Relaxed structures: Y8Ti

The outermost plane of Y on both faces of a (100) film of Y8Ti was replaced by Sc or Dy. The film has 18 atoms in its cell. They relaxed, at the in-plane lattice that an earlier step gave it.

A (100) film of Y8Ti, about 10 Å thick ({110} on the underlying cubic axes), relaxed in PBEsol (VASP):
18
Lattice="10.3578 0 0 0 4.8468 0 0 0 21.7951" pbc="T T F"
Y 0 0 6.617
Y 3.549 0 6.697
Y 6.808 0 6.697
Y 1.814 2.423 8.348
Y 8.543 2.423 8.348
Ti 5.179 2.423 8.425
Y 3.527 0 9.937
Y 6.83 0 9.937
Y 0 0 10.065
Y 5.179 2.423 11.73
Y 1.652 2.423 11.858
Y 8.706 2.423 11.858
Ti 0 0 13.37
Y 3.365 0 13.447
Y 6.993 0 13.447
Y 1.63 2.423 15.098
Y 8.728 2.423 15.098
Y 5.179 2.423 15.178

A (100) film of Y8Ti, about 10 Å thick ({110} on the underlying cubic axes), relaxed in LDA (our DFT code):
18
Lattice="10.3578 0 0 0 4.8468 0 0 0 21.7951" pbc="T T F"
Y 0 0 6.721
Y 3.558 0 6.788
Y 6.8 0 6.788
Y 1.82 2.423 8.398
Y 8.538 2.423 8.398
Ti 5.179 2.423 8.483
Y 3.529 0 9.96
Y 6.828 0 9.96
Y 0 0 10.083
Y 5.179 2.423 11.712
Y 1.65 2.423 11.835
Y 8.708 2.423 11.835
Ti 0 0 13.312
Y 3.359 0 13.397
Y 6.999 0 13.397
Y 1.621 2.423 15.007
Y 8.737 2.423 15.007
Y 5.179 2.423 15.074

A (100) film of Y8Ti, about 10 Å thick ({110} on the underlying cubic axes), with Sc for the outermost Y, relaxed in PBEsol (VASP):
18
Lattice="10.3578 0 0 0 4.8468 0 0 0 21.5728" pbc="T T F"
Sc 0 0 6.738
Sc 3.647 0 6.783
Sc 6.711 0 6.783
Y 1.829 2.423 8.205
Y 8.528 2.423 8.205
Ti 5.179 2.423 8.316
Y 3.523 0 9.824
Y 6.835 0 9.824
Y 0 0 9.935
Y 5.179 2.423 11.638
Y 1.656 2.423 11.749
Y 8.702 2.423 11.749
Ti 0 0 13.257
Y 3.349 0 13.368
Y 7.008 0 13.368
Sc 1.532 2.423 14.79
Sc 5.179 2.423 14.835
Sc 8.826 2.423 14.79

A (100) film of Y8Ti, about 10 Å thick ({110} on the underlying cubic axes), with Sc for the outermost Y, relaxed in LDA (our DFT code):
18
Lattice="10.3578 0 0 0 4.8468 0 0 0 21.5728" pbc="T T F"
Sc 0 0 6.849
Sc 3.67 0 6.883
Sc 6.688 0 6.883
Y 1.837 2.423 8.257
Y 8.521 2.423 8.257
Ti 5.179 2.423 8.382
Y 3.523 0 9.849
Y 6.834 0 9.849
Y 0 0 9.954
Y 5.179 2.423 11.619
Y 1.655 2.423 11.724
Y 8.702 2.423 11.724
Ti 0 0 13.191
Y 3.342 0 13.315
Y 7.016 0 13.315
Sc 1.509 2.423 14.69
Sc 5.179 2.423 14.724
Sc 8.849 2.423 14.69
